Relaxed structures from a DFT study of these cases:
- a Si vacancy with added 2 H near the interface of SiO2 on 4H-SiC(11-20)
- a Si vacancy near the interface of SiO2 on 4H-SiC(11-20)

They can include metastable forms and reference structures, such as a clean host or a free molecule. Learned potentials proposed many of the starting structures, and made any amorphous part.

A periodic cell (C80H6O57Si105, net moment 2 μB), relaxed in r2SCAN:
248
Lattice="10.6618 0 0 0 10.0772 0 0.455 0.5969 26.1351" pbc="T T T"
C 8.101 2.119 0.515
Si 2.803 0.161 0.614
C 2.823 2.083 0.578
C 6.417 9.524 0.609
Si 8.118 0.217 0.705
Si 4.569 5.194 0.712
C 4.55 7.083 0.654
C 10.048 7.227 0.733
Si 6.341 7.629 0.655
C 1.084 9.519 0.749
Si 1.019 2.639 0.763
Si 6.328 2.729 0.761
C 0.931 4.536 0.77
C 6.335 4.601 0.806
Si 9.919 5.358 0.775
Si 1.173 7.675 0.881
Si 9.019 2.735 2.128
Si 0.124 0.177 2.217
Si 5.446 0.155 2.155
Si 3.696 2.674 2.179
C 3.683 4.558 2.232
C 7.268 7.113 2.214
Si 3.717 7.718 2.245
Si 9.045 7.777 2.226
C 3.672 9.622 2.189
C 9.012 9.664 2.221
C 5.46 2.043 2.25
C 0.118 2.061 2.256
C 9.025 4.626 2.259
Si 1.91 5.168 2.281
Si 7.247 5.229 2.299
C 1.98 7.038 2.365
Si 2.799 0.172 3.742
C 2.792 2.065 3.734
C 8.132 2.093 3.712
C 6.355 9.621 3.718
Si 8.126 0.2 3.751
Si 1.011 2.685 3.789
Si 6.349 2.687 3.776
C 1.015 4.567 3.811
C 6.347 4.577 3.805
Si 4.576 5.204 3.775
Si 9.908 5.218 3.797
C 4.609 7.104 3.77
C 9.913 7.12 3.776
Si 1.034 7.724 3.818
Si 6.377 7.737 3.758
C 1.026 9.614 3.758
Si 0.131 0.173 5.303
Si 5.463 0.172 5.279
C 0.127 2.064 5.321
C 5.462 2.065 5.309
Si 3.683 2.688 5.287
Si 9.015 2.698 5.285
C 3.686 4.578 5.311
C 9.016 4.585 5.321
Si 1.911 5.208 5.333
Si 7.24 5.213 5.329
C 1.92 7.104 5.343
C 7.251 7.109 5.304
Si 3.697 7.729 5.304
Si 9.022 7.739 5.31
C 3.687 9.618 5.287
C 9.011 9.63 5.293
Si 2.797 0.172 6.832
Si 8.126 0.177 6.835
C 2.794 2.066 6.829
C 8.126 2.071 6.831
Si 4.575 5.21 6.85
Si 9.909 5.215 6.85
C 4.582 7.105 6.839
C 9.912 7.111 6.848
Si 6.357 7.732 6.84
C 1.018 9.621 6.846
C 6.349 9.62 6.827
Si 1.016 2.691 6.859
Si 6.348 2.691 6.85
C 1.02 4.579 6.867
C 6.351 4.581 6.861
Si 1.026 7.732 6.866
C 5.457 2.067 8.389
C 10.788 2.07 8.405
Si 3.678 2.689 8.373
Si 9.013 2.696 8.38
C 3.682 4.577 8.385
C 9.021 4.585 8.378
Si 1.91 5.212 8.403
Si 7.244 5.213 8.393
C 1.914 7.108 8.399
C 7.247 7.108 8.378
Si 3.691 7.729 8.374
Si 9.022 7.732 8.384
C 3.682 9.617 8.374
C 9.013 9.62 8.375
Si 5.458 10.249 8.373
Si 10.79 10.253 8.389
C 2.788 2.062 9.905
C 8.115 2.058 9.91
Si 6.343 2.692 9.934
C 1.028 4.582 9.95
C 6.343 4.581 9.923
Si 4.574 5.207 9.921
Si 9.922 5.223 9.921
C 4.584 7.1 9.899
C 9.918 7.113 9.924
Si 1.029 7.734 9.936
Si 6.358 7.731 9.913
C 1.012 9.625 9.933
C 6.341 9.619 9.915
Si 2.79 10.245 9.917
Si 8.118 10.248 9.91
Si 1.013 2.694 9.953
C 8.911 4.505 11.284
Si 3.674 2.681 11.437
C 7.27 7.115 11.445
Si 3.7 7.713 11.432
C 9 9.639 11.449
C 5.45 2.071 11.481
C 10.781 2.084 11.52
Si 9.004 2.671 11.464
C 3.702 4.565 11.461
Si 1.936 5.211 11.482
Si 7.227 5.223 11.471
C 1.923 7.104 11.466
Si 9.036 7.758 11.454
C 3.678 9.602 11.455
Si 5.442 10.256 11.456
Si 10.783 10.26 11.479
C 2.759 2.02 12.921
C 4.646 7.041 12.907
C 8.085 2.048 12.995
Si 6.334 2.695 13.042
C 6.372 4.58 13.03
Si 4.595 5.163 13.012
H 9.826 6.132 12.977
C 9.926 7.219 13.018
Si 1.074 7.743 13.022
Si 6.378 7.75 12.96
C 1 9.622 13.017
C 6.301 9.638 12.993
Si 2.772 10.227 12.994
Si 8.08 10.233 12.99
Si 1.047 2.705 13.071
C 1.21 4.572 13.081
H 10.827 4.882 13.122
Si 3.579 2.594 14.447
Si 8.986 2.717 14.436
Si 3.857 7.686 14.407
Si 7.255 5.321 14.516
C 2.079 7.208 14.542
C 7.251 7.177 14.512
C 3.723 9.526 14.489
C 8.976 9.588 14.487
Si 10.698 10.221 14.522
C 5.368 2.045 14.577
C 10.734 2.039 14.59
C 3.746 4.497 14.608
C 8.942 4.562 14.635
Si 2.031 5.323 14.623
Si 9.003 7.737 14.554
Si 5.45 10.227 14.591
H 8.488 9.993 15.381
H 2.883 2.083 15.644
O 0.971 5.065 15.827
O 4.747 7.271 15.75
O 3.054 9.487 15.813
O 5.503 2.702 15.886
O 6.409 5.049 15.891
Si 10.034 5.339 15.919
O 9.711 6.945 15.856
O 0.557 9.464 15.873
O 6.195 9.472 15.85
O 8.468 2.33 15.972
O 0.353 2.441 15.993
Si 4.988 4.283 16.01
Si 6.284 7.824 15.988
Si 1.784 8.408 15.969
Si 9.701 2.818 16.945
O 9.626 4.44 17.23
O 4.333 4.6 17.441
O 6.934 7.489 17.44
O 1.659 7.604 17.355
O 9.696 2.075 18.346
Si 7.163 8.126 18.925
Si 4.547 4.266 18.998
Si 1.734 7.786 18.955
O 8.61 8.871 18.975
O 3.316 8.015 19.221
O 5.857 9.065 19.152
O 4.016 2.789 19.293
O 6.116 4.324 19.358
O 0.636 8.916 19.358
O 3.684 10.413 19.632
O 1.396 6.467 19.843
Si 9.316 2.112 19.913
O 3.737 5.297 19.915
Si 4.405 9.015 19.86
Si 9.838 9.206 20.002
O 7.762 2.448 20.143
O 1.708 2.004 20.247
O 7.191 7.086 20.156
Si 3.296 1.735 20.25
O 9.689 0.659 20.465
Si 6.875 3.692 20.643
O 10.161 3.205 20.745
Si 2.458 5.699 20.808
Si 0.985 2.978 21.316
O 7.742 4.859 21.328
O 1.733 4.403 21.425
O 9.726 8.394 21.386
O 4.604 8.639 21.418
Si 7.175 6.342 21.593
O 5.805 3.239 21.744
O 3.712 1.778 21.808
O 3.016 6.612 22.03
O 5.657 6.343 22.169
Si 4.414 7.36 22.389
Si 5 2.205 22.666
O 8.112 6.993 22.74
O 1.01 2.287 22.791
Si 8.989 8.347 22.816
O 5.901 0.92 22.98
O 7.993 9.575 23.126
Si 7.194 0.66 23.916
O 8.078 2.025 23.921
O 4.419 7.889 23.911
O 4.541 2.903 24.036
O 10.043 3.773 24.044
O 10.135 8.276 23.963
Si 0.858 3.128 24.162
O 2.224 4.016 24.337
O 7.591 4.562 24.428
Si 8.643 3.304 24.739
Si 3.64 3.668 25.118
Si 3.964 8.352 25.377
Si 10.303 8.981 25.401
O 6.475 10.472 25.375
O 4.316 5.098 25.526
Si 7.767 5.797 25.496
O 7.447 7.421 25.459
O 0.97 9.956 25.521
O 3.872 9.992 25.476
O 9.15 10.116 25.519
O 0.757 2.451 25.635
H 6.013 2.884 25.733
O 9.377 5.655 25.672
O 2.474 7.745 25.699
H 1.914 5.53 26.036

A periodic cell (C80H6O57Si105, net moment 2 μB), relaxed in r2SCAN:
248
Lattice="10.6618 0 0 0 10.0772 0 0.455 0.5969 26.1351" pbc="T T T"
C 8.104 2.114 0.515
Si 2.805 0.156 0.615
C 2.826 2.078 0.58
C 6.419 9.52 0.609
Si 8.12 0.212 0.706
Si 4.572 5.189 0.713
C 4.553 7.078 0.655
C 10.051 7.222 0.734
Si 6.344 7.625 0.656
C 1.087 9.514 0.75
Si 1.021 2.635 0.763
Si 6.331 2.725 0.761
C 0.934 4.531 0.771
C 6.338 4.597 0.807
Si 9.922 5.353 0.776
Si 1.175 7.67 0.882
Si 9.022 2.73 2.129
Si 0.127 0.172 2.218
Si 5.449 0.151 2.156
Si 3.699 2.669 2.179
C 3.686 4.553 2.233
C 7.271 7.109 2.215
Si 3.72 7.713 2.245
Si 9.047 7.772 2.227
C 3.675 9.617 2.19
C 9.015 9.659 2.222
C 5.463 2.039 2.251
C 0.121 2.056 2.256
C 9.028 4.621 2.259
Si 1.913 5.163 2.281
Si 7.25 5.224 2.3
C 1.983 7.034 2.366
Si 2.802 0.168 3.743
C 2.795 2.06 3.734
C 8.135 2.088 3.713
C 6.358 9.616 3.719
Si 8.129 0.195 3.752
Si 1.013 2.681 3.789
Si 6.352 2.683 3.776
C 1.018 4.562 3.811
C 6.35 4.573 3.805
Si 4.579 5.2 3.775
Si 9.912 5.213 3.797
C 4.613 7.1 3.77
C 9.916 7.115 3.777
Si 1.037 7.72 3.818
Si 6.38 7.732 3.759
C 1.028 9.61 3.759
Si 0.135 0.168 5.304
Si 5.466 0.167 5.28
C 0.13 2.059 5.321
C 5.465 2.06 5.31
Si 3.686 2.683 5.287
Si 9.018 2.693 5.285
C 3.689 4.574 5.311
C 9.02 4.58 5.322
Si 1.915 5.203 5.333
Si 7.243 5.208 5.329
C 1.923 7.099 5.344
C 7.254 7.104 5.305
Si 3.701 7.724 5.305
Si 9.025 7.734 5.311
C 3.69 9.613 5.287
C 9.015 9.625 5.294
Si 2.8 0.168 6.833
Si 8.13 0.171 6.836
C 2.796 2.062 6.829
C 8.128 2.066 6.831
Si 4.58 5.205 6.849
C 4.586 7.1 6.839
C 9.916 7.105 6.848
Si 6.361 7.727 6.841
C 1.021 9.616 6.847
C 6.353 9.615 6.828
Si 1.019 2.686 6.859
Si 6.35 2.686 6.851
C 1.024 4.574 6.866
C 6.355 4.575 6.861
Si 9.914 5.21 6.851
Si 1.03 7.728 6.866
C 5.458 2.062 8.389
C 10.791 2.066 8.404
Si 3.68 2.685 8.372
Si 9.015 2.689 8.38
C 3.687 4.574 8.384
C 9.025 4.578 8.38
Si 1.914 5.208 8.401
Si 7.249 5.207 8.394
C 1.919 7.104 8.399
C 7.252 7.102 8.38
Si 3.695 7.725 8.374
Si 9.027 7.726 8.384
C 3.684 9.613 8.374
C 9.017 9.613 8.375
Si 5.461 10.244 8.374
Si 10.792 10.248 8.39
C 8.115 2.049 9.909
C 2.789 2.059 9.905
Si 6.344 2.686 9.934
C 1.036 4.579 9.948
C 6.348 4.575 9.922
Si 4.583 5.203 9.918
Si 9.929 5.216 9.923
C 4.59 7.097 9.899
C 9.925 7.104 9.922
Si 1.035 7.732 9.936
Si 6.364 7.726 9.914
C 1.014 9.623 9.934
C 6.343 9.613 9.916
Si 2.793 10.243 9.918
Si 8.12 10.238 9.91
Si 1.014 2.691 9.953
C 8.909 4.497 11.282
Si 3.674 2.681 11.436
C 7.272 7.105 11.449
Si 3.709 7.715 11.432
C 5.449 2.067 11.482
C 10.777 2.083 11.518
Si 8.998 2.663 11.462
C 3.715 4.563 11.454
Si 1.958 5.213 11.47
Si 7.224 5.215 11.473
C 1.936 7.105 11.462
Si 9.043 7.728 11.455
C 3.681 9.604 11.456
C 9.003 9.627 11.453
Si 5.445 10.252 11.458
Si 10.784 10.257 11.48
C 2.746 2.035 12.919
C 4.648 7.039 12.909
C 8.08 2.043 12.996
Si 6.33 2.691 13.042
C 6.368 4.576 13.036
H 10.874 5.035 13.039
Si 4.595 5.16 13.012
C 9.956 7.323 13.028
Si 1.1 7.742 13.024
Si 6.382 7.743 12.964
C 1.005 9.63 13.018
C 6.303 9.631 12.994
Si 2.774 10.237 12.995
Si 8.08 10.227 12.992
Si 1.027 2.728 13.07
C 1.215 4.605 13.062
H 9.28 4.98 13.547
Si 3.573 2.596 14.447
Si 8.965 2.727 14.446
Si 3.861 7.688 14.409
C 8.963 4.597 14.524
Si 7.244 5.308 14.536
C 2.086 7.21 14.547
C 7.249 7.167 14.519
C 3.724 9.529 14.489
C 8.973 9.583 14.491
Si 10.694 10.224 14.521
C 5.361 2.042 14.575
C 10.719 2.046 14.589
C 3.742 4.497 14.61
Si 2.028 5.328 14.618
Si 9.004 7.721 14.567
Si 5.45 10.227 14.59
H 8.481 9.984 15.386
H 2.876 2.082 15.641
O 0.956 5.054 15.808
O 4.75 7.274 15.753
O 3.055 9.493 15.812
O 5.491 2.696 15.887
O 6.403 5.035 15.908
Si 10.014 5.318 15.892
O 9.703 6.929 15.865
O 0.556 9.465 15.871
O 6.196 9.475 15.851
O 8.454 2.328 15.973
O 0.34 2.431 15.998
Si 4.977 4.277 16.017
Si 6.285 7.828 15.991
Si 1.786 8.413 15.97
Si 9.685 2.808 16.946
O 9.599 4.43 17.201
O 4.321 4.591 17.446
O 6.934 7.492 17.444
O 1.662 7.607 17.354
O 9.685 2.075 18.351
Si 7.161 8.13 18.93
Si 4.543 4.254 19.003
Si 1.735 7.781 18.956
O 8.609 8.873 18.979
O 3.32 8 19.224
O 5.853 9.068 19.155
O 4.031 2.769 19.292
O 6.113 4.323 19.36
O 0.638 8.912 19.36
O 3.661 10.398 19.637
O 1.394 6.462 19.842
Si 9.311 2.108 19.918
O 3.726 5.275 19.923
Si 4.401 9.009 19.862
Si 9.84 9.203 20.005
O 1.709 2.017 20.245
O 7.757 2.442 20.151
O 7.189 7.087 20.158
Si 3.294 1.729 20.252
O 9.693 0.657 20.469
Si 6.871 3.69 20.645
O 10.155 3.202 20.75
Si 2.451 5.695 20.813
Si 0.98 2.979 21.32
O 7.741 4.857 21.327
O 1.718 4.409 21.439
O 9.727 8.39 21.387
O 4.604 8.636 21.42
Si 7.174 6.34 21.594
O 5.801 3.24 21.747
O 3.713 1.771 21.809
O 3.015 6.611 22.03
O 5.655 6.339 22.169
Si 4.413 7.356 22.39
Si 5 2.2 22.666
O 8.111 6.99 22.741
O 1.01 2.281 22.792
Si 8.99 8.342 22.817
O 5.905 0.916 22.979
O 7.995 9.571 23.127
Si 7.196 0.656 23.916
O 8.081 2.021 23.922
O 4.42 7.884 23.913
O 4.541 2.895 24.038
O 10.045 3.769 24.046
O 10.137 8.271 23.965
Si 0.86 3.123 24.163
O 2.227 4.011 24.338
O 7.594 4.557 24.429
Si 8.646 3.299 24.74
Si 3.642 3.662 25.12
Si 3.966 8.348 25.378
Si 10.306 8.976 25.401
O 6.478 10.468 25.375
O 4.319 5.093 25.527
Si 7.769 5.793 25.497
O 7.45 7.417 25.46
O 0.973 9.951 25.522
O 3.875 9.987 25.477
O 9.153 10.112 25.52
O 0.76 2.445 25.636
H 6.016 2.881 25.734
O 9.379 5.65 25.673
O 2.477 7.74 25.7
H 1.916 5.524 26.036

A periodic cell (C80H6O57Si105, charge -2), relaxed in r2SCAN:
248
Lattice="10.6618 0 0 0 10.0772 0 0.455 0.5969 26.1351" pbc="T T T"
C 8.103 2.11 0.516
Si 2.805 0.149 0.622
C 2.825 2.073 0.579
C 6.419 9.515 0.614
Si 8.12 0.206 0.714
Si 4.571 5.184 0.721
C 4.552 7.074 0.656
C 10.049 7.217 0.734
Si 6.344 7.619 0.664
Si 1.019 2.629 0.769
Si 6.329 2.72 0.768
C 0.932 4.526 0.771
C 6.337 4.593 0.809
Si 9.919 5.347 0.782
C 1.085 9.509 0.752
Si 1.174 7.664 0.888
Si 9.02 2.725 2.14
Si 5.448 0.145 2.166
Si 0.127 0.166 2.227
Si 3.696 2.664 2.188
C 3.684 4.548 2.233
C 7.27 7.103 2.215
Si 9.047 7.766 2.237
C 3.674 9.612 2.19
C 9.014 9.654 2.222
C 5.461 2.033 2.251
C 0.119 2.051 2.256
C 9.027 4.616 2.257
Si 1.91 5.157 2.29
Si 7.248 5.219 2.309
Si 3.719 7.707 2.254
C 1.982 7.028 2.366
C 2.792 2.054 3.733
C 8.132 2.083 3.711
C 6.357 9.611 3.719
Si 2.8 0.162 3.753
Si 8.128 0.19 3.763
Si 1.01 2.676 3.799
Si 6.35 2.677 3.786
C 1.016 4.557 3.811
C 6.348 4.567 3.805
Si 4.577 5.194 3.787
Si 9.908 5.208 3.807
C 4.611 7.094 3.77
C 9.915 7.11 3.776
Si 1.036 7.714 3.829
Si 6.38 7.726 3.771
C 1.027 9.604 3.758
Si 0.132 0.163 5.317
Si 5.465 0.161 5.294
C 0.126 2.054 5.319
C 5.462 2.054 5.308
Si 3.683 2.678 5.299
Si 9.014 2.69 5.298
C 3.686 4.568 5.31
C 9.017 4.576 5.314
Si 1.91 5.197 5.347
Si 7.242 5.201 5.342
C 1.921 7.094 5.343
C 7.253 7.099 5.305
Si 3.699 7.718 5.318
Si 9.025 7.728 5.326
C 3.688 9.608 5.287
C 9.012 9.619 5.293
Si 2.796 0.163 6.846
C 2.792 2.057 6.827
C 8.125 2.06 6.827
C 4.585 7.095 6.838
C 9.913 7.1 6.847
C 1.019 9.611 6.846
C 6.351 9.609 6.827
Si 8.129 0.166 6.852
Si 1.013 2.683 6.874
Si 6.349 2.682 6.863
C 1.019 4.57 6.863
C 6.351 4.57 6.859
Si 4.577 5.199 6.863
Si 9.905 5.202 6.868
Si 1.026 7.721 6.88
Si 6.362 7.72 6.857
C 5.454 2.057 8.385
C 10.787 2.061 8.402
Si 3.679 2.683 8.383
Si 9.008 2.694 8.399
C 3.676 4.571 8.38
C 9.029 4.578 8.371
Si 1.901 5.201 8.419
Si 7.254 5.197 8.412
C 1.916 7.099 8.397
C 7.251 7.096 8.378
Si 3.691 7.718 8.388
Si 9.03 7.715 8.413
C 3.682 9.608 8.372
C 9.015 9.605 8.373
Si 5.46 10.24 8.388
Si 10.787 10.244 8.405
C 8.112 2.037 9.905
C 2.787 2.055 9.902
Si 6.355 2.691 9.939
C 1.027 4.574 9.948
C 6.337 4.576 9.921
Si 4.588 5.199 9.923
C 4.59 7.094 9.897
C 9.92 7.094 9.928
Si 6.373 7.715 9.933
C 1.011 9.616 9.932
C 6.343 9.605 9.913
Si 2.786 10.239 9.926
Si 8.123 10.24 9.925
Si 1.007 2.694 9.967
Si 9.886 5.189 9.994
Si 1.018 7.718 9.95
Si 3.678 2.684 11.437
C 8.963 4.526 11.372
C 3.711 4.564 11.448
C 7.283 7.096 11.444
Si 3.695 7.71 11.434
C 8.999 9.62 11.443
C 5.45 2.065 11.476
C 10.772 2.082 11.51
Si 8.998 2.74 11.457
Si 1.943 5.213 11.48
Si 7.304 5.188 11.467
C 1.929 7.105 11.463
Si 9.085 7.693 11.53
C 3.682 9.602 11.452
Si 5.447 10.249 11.459
Si 10.771 10.26 11.488
C 2.751 2.038 12.913
C 4.649 7.038 12.9
Si 6.394 7.731 12.95
C 8.083 2.043 12.993
Si 6.343 2.695 13.038
C 6.375 4.573 13.031
H 10.88 5.042 13.018
Si 4.608 5.161 12.999
C 9.961 7.221 13.033
Si 1.014 7.739 13.018
C 1.02 9.641 13.015
C 6.307 9.627 12.988
Si 2.768 10.241 12.99
Si 8.094 10.228 12.985
Si 1.023 2.733 13.058
C 1.217 4.594 13.067
H 9.277 4.958 13.567
Si 3.575 2.603 14.433
Si 8.961 2.728 14.445
Si 3.856 7.687 14.394
Si 7.264 5.308 14.524
C 2.083 7.216 14.535
C 7.263 7.168 14.505
Si 9.048 7.713 14.495
C 3.73 9.53 14.479
C 8.967 9.586 14.498
Si 10.687 10.222 14.505
C 5.361 2.043 14.568
C 10.719 2.046 14.581
C 3.743 4.504 14.602
C 8.961 4.58 14.552
Si 2.015 5.336 14.6
Si 5.456 10.226 14.575
H 8.483 10.015 15.382
H 2.882 2.092 15.633
O 4.753 7.28 15.745
O 0.957 5.069 15.81
O 3.059 9.494 15.808
O 6.194 9.477 15.85
O 5.503 2.707 15.881
O 6.404 5.056 15.906
Si 10.008 5.336 15.879
O 9.691 6.944 15.873
Si 1.782 8.417 15.934
O 0.562 9.48 15.87
O 8.47 2.314 15.993
O 0.359 2.436 15.993
Si 4.986 4.289 15.983
Si 6.298 7.827 15.951
Si 9.709 2.826 16.927
O 9.629 4.44 17.219
O 1.673 7.632 17.349
O 4.33 4.59 17.434
O 6.915 7.504 17.441
O 9.722 2.091 18.348
Si 1.736 7.79 18.935
Si 7.155 8.143 18.905
Si 4.551 4.251 18.976
O 8.604 8.886 18.984
O 3.323 7.989 19.246
O 5.855 9.091 19.171
O 4.08 2.751 19.284
O 6.112 4.348 19.372
O 0.645 8.92 19.372
O 3.635 10.391 19.654
O 1.391 6.471 19.832
Si 9.324 2.122 19.896
O 3.709 5.239 19.919
Si 4.4 9.012 19.862
Si 9.841 9.217 19.995
O 7.767 2.458 20.139
Si 3.307 1.741 20.242
O 1.729 2.06 20.239
O 7.184 7.106 20.15
O 9.694 0.67 20.467
Si 6.882 3.702 20.638
O 10.153 3.207 20.761
Si 2.446 5.702 20.797
Si 0.982 3 21.319
O 7.749 4.873 21.321
O 9.729 8.409 21.387
O 4.609 8.648 21.427
O 1.696 4.438 21.457
Si 7.176 6.355 21.577
O 3.727 1.788 21.802
O 5.83 3.244 21.758
O 3.021 6.616 22.014
O 5.659 6.346 22.164
Si 4.415 7.362 22.385
Si 5.011 2.211 22.665
O 8.11 7.001 22.73
O 1.02 2.289 22.788
Si 8.99 8.351 22.813
O 5.904 0.921 22.986
O 7.992 9.576 23.128
Si 7.196 0.659 23.924
O 8.082 2.023 23.924
O 4.414 7.878 23.913
O 4.542 2.903 24.035
O 10.046 3.764 24.047
O 10.133 8.275 23.964
Si 0.864 3.124 24.164
O 2.23 4.012 24.338
O 7.598 4.557 24.43
Si 8.648 3.298 24.75
Si 3.643 3.659 25.127
Si 3.965 8.342 25.383
Si 10.302 8.972 25.408
O 6.477 10.466 25.378
O 4.32 5.091 25.528
Si 7.768 5.789 25.505
O 7.448 7.413 25.46
O 0.968 9.949 25.521
O 3.872 9.982 25.476
O 9.148 10.109 25.521
O 0.763 2.443 25.632
H 6.019 2.884 25.734
O 9.38 5.649 25.672
O 2.473 7.738 25.698
H 1.915 5.521 26.038

A periodic cell (C80H6O57Si105, charge +1, net moment 1 μB), relaxed in r2SCAN:
248
Lattice="10.6618 0 0 0 10.0772 0 0.455 0.5969 26.1351" pbc="T T T"
C 8.103 2.117 0.515
Si 2.804 0.161 0.612
C 2.825 2.082 0.579
C 6.417 9.523 0.607
Si 8.119 0.216 0.704
Si 4.57 5.193 0.709
C 4.55 7.082 0.656
C 10.049 7.225 0.735
Si 6.342 7.627 0.653
C 1.085 9.518 0.749
Si 1.02 2.638 0.761
Si 6.33 2.728 0.759
C 0.932 4.534 0.771
C 6.335 4.599 0.806
Si 9.92 5.357 0.773
Si 1.173 7.673 0.881
Si 9.021 2.733 2.126
Si 0.125 0.176 2.216
Si 5.447 0.154 2.152
Si 3.697 2.672 2.176
C 3.683 4.556 2.233
C 7.269 7.112 2.215
Si 3.718 7.717 2.243
Si 9.045 7.775 2.225
C 3.673 9.62 2.19
C 9.013 9.662 2.223
C 5.461 2.042 2.252
C 0.119 2.059 2.257
C 9.026 4.624 2.261
Si 1.91 5.167 2.277
Si 7.248 5.228 2.296
C 1.982 7.037 2.367
Si 2.801 0.171 3.74
Si 8.126 0.199 3.749
C 2.794 2.063 3.735
C 8.133 2.091 3.715
C 6.356 9.619 3.72
Si 1.012 2.684 3.786
Si 6.351 2.686 3.774
C 1.016 4.565 3.813
C 6.348 4.576 3.806
Si 4.577 5.203 3.771
Si 9.91 5.217 3.794
C 4.611 7.103 3.771
C 9.914 7.118 3.779
Si 1.035 7.723 3.816
Si 6.378 7.735 3.756
C 1.027 9.613 3.759
Si 0.133 0.172 5.301
Si 5.463 0.169 5.277
C 0.128 2.062 5.322
C 5.463 2.062 5.311
Si 3.684 2.686 5.284
Si 9.017 2.696 5.282
C 3.687 4.576 5.312
C 9.017 4.582 5.325
Si 1.914 5.207 5.329
Si 7.242 5.212 5.325
C 1.922 7.102 5.345
C 7.253 7.108 5.306
Si 3.7 7.727 5.301
Si 9.023 7.737 5.308
C 3.688 9.616 5.289
C 9.013 9.628 5.295
Si 2.798 0.17 6.829
Si 8.127 0.174 6.832
C 2.794 2.064 6.83
C 8.126 2.068 6.833
Si 6.35 2.69 6.846
Si 4.578 5.209 6.845
Si 9.915 5.215 6.847
C 4.585 7.103 6.841
C 9.915 7.109 6.85
Si 6.359 7.73 6.837
C 1.02 9.619 6.848
C 6.351 9.618 6.829
Si 1.018 2.689 6.855
C 1.022 4.577 6.868
C 6.353 4.578 6.862
Si 1.029 7.732 6.863
C 5.455 2.063 8.39
C 10.788 2.068 8.405
Si 3.678 2.688 8.367
Si 9.015 2.692 8.376
C 3.685 4.576 8.384
C 9.021 4.579 8.383
Si 1.914 5.212 8.396
Si 7.248 5.213 8.388
C 1.918 7.107 8.4
C 7.251 7.106 8.381
Si 3.694 7.728 8.371
Si 9.026 7.73 8.381
C 3.683 9.616 8.376
C 9.016 9.617 8.377
Si 5.458 10.246 8.37
Si 10.791 10.252 8.386
C 2.785 2.062 9.904
C 8.111 2.051 9.91
Si 1.011 2.695 9.947
Si 6.343 2.69 9.925
C 1.034 4.582 9.949
C 6.344 4.576 9.921
Si 4.58 5.208 9.913
Si 9.933 5.223 9.919
C 4.59 7.1 9.902
C 9.926 7.108 9.923
Si 1.035 7.736 9.932
Si 6.363 7.728 9.91
C 1.013 9.626 9.935
C 6.343 9.615 9.918
Si 2.791 10.246 9.913
Si 8.118 10.24 9.907
C 8.903 4.498 11.274
Si 3.668 2.686 11.424
Si 3.709 7.718 11.43
C 5.443 2.066 11.481
C 10.774 2.087 11.521
Si 8.997 2.664 11.458
C 3.712 4.566 11.455
Si 1.957 5.219 11.467
Si 7.223 5.221 11.467
C 1.937 7.109 11.463
C 7.274 7.107 11.451
Si 9.045 7.732 11.451
C 3.681 9.607 11.459
C 9.004 9.631 11.454
Si 5.445 10.25 11.455
Si 10.785 10.261 11.477
C 2.745 2.037 12.92
C 4.65 7.045 12.913
C 8.071 2.043 13.004
Si 6.327 2.697 13.017
C 6.365 4.573 13.036
H 10.876 5.044 13.043
Si 4.595 5.165 13.008
C 9.958 7.335 13.029
Si 1.107 7.745 13.022
Si 6.387 7.74 12.966
C 1.004 9.634 13.02
C 6.306 9.63 12.994
Si 2.777 10.239 12.992
Si 8.085 10.226 12.993
Si 1.02 2.736 13.068
C 1.216 4.613 13.062
H 9.289 4.984 13.549
Si 3.553 2.612 14.444
Si 3.873 7.685 14.42
Si 8.964 2.732 14.451
C 8.968 4.6 14.523
Si 7.251 5.306 14.536
C 7.251 7.165 14.524
C 3.721 9.543 14.501
C 8.975 9.586 14.494
Si 10.698 10.227 14.525
C 5.36 2.034 14.606
C 10.72 2.051 14.591
C 3.744 4.501 14.611
Si 2.028 5.337 14.619
C 2.094 7.224 14.551
Si 9.009 7.719 14.573
Si 5.478 10.211 14.595
H 8.483 9.983 15.391
H 2.881 2.087 15.648
O 0.961 5.062 15.808
O 4.756 7.27 15.762
O 3.062 9.506 15.808
O 5.511 2.689 15.867
O 6.41 5.011 15.903
Si 10.018 5.32 15.9
O 9.71 6.931 15.866
O 0.564 9.476 15.874
O 6.205 9.465 15.859
O 8.454 2.332 15.974
O 0.339 2.437 15.991
Si 4.97 4.29 16.022
Si 6.296 7.817 16.009
Si 1.788 8.421 15.984
Si 9.685 2.807 16.956
O 9.601 4.43 17.202
O 4.316 4.574 17.446
O 6.947 7.472 17.449
O 1.669 7.609 17.357
O 9.691 2.067 18.351
Si 7.169 8.115 18.942
Si 4.54 4.254 19.016
Si 1.737 7.782 18.966
O 8.614 8.86 18.977
O 5.858 9.051 19.145
O 3.319 8.013 19.22
O 3.997 2.784 19.3
O 6.114 4.306 19.349
O 0.637 8.91 19.358
O 3.698 10.408 19.632
O 1.399 6.459 19.842
Si 9.314 2.103 19.924
O 3.742 5.302 19.916
Si 4.411 9.007 19.865
Si 9.839 9.196 20.01
O 7.759 2.437 20.142
O 7.192 7.075 20.167
Si 3.289 1.721 20.261
O 1.7 1.981 20.253
O 9.688 0.65 20.47
Si 6.871 3.68 20.643
O 10.16 3.199 20.746
Si 2.458 5.692 20.814
Si 0.984 2.966 21.318
O 7.738 4.846 21.328
O 1.74 4.388 21.418
O 9.725 8.381 21.39
O 4.612 8.627 21.419
Si 7.175 6.329 21.605
O 5.793 3.229 21.735
O 3.705 1.766 21.818
O 3.015 6.606 22.033
O 5.656 6.33 22.177
Si 4.415 7.35 22.393
Si 4.997 2.197 22.668
O 8.114 6.981 22.748
O 1.007 2.28 22.795
Si 8.989 8.336 22.821
O 5.902 0.914 22.98
O 7.993 9.565 23.129
Si 7.195 0.654 23.914
O 8.08 2.019 23.922
O 4.421 7.884 23.913
O 4.545 2.9 24.038
O 10.043 3.772 24.046
O 10.137 8.269 23.966
Si 0.857 3.124 24.163
O 2.224 4.012 24.338
O 7.59 4.557 24.429
Si 8.644 3.3 24.735
Si 3.641 3.666 25.115
Si 3.964 8.351 25.376
Si 10.304 8.978 25.4
O 6.476 10.471 25.376
O 4.316 5.096 25.527
Si 7.767 5.795 25.493
O 7.448 7.419 25.46
O 0.971 9.954 25.524
O 3.874 9.99 25.476
O 9.152 10.113 25.521
O 0.756 2.448 25.638
H 6.014 2.878 25.735
O 9.376 5.652 25.674
O 2.475 7.742 25.702
H 1.914 5.527 26.035
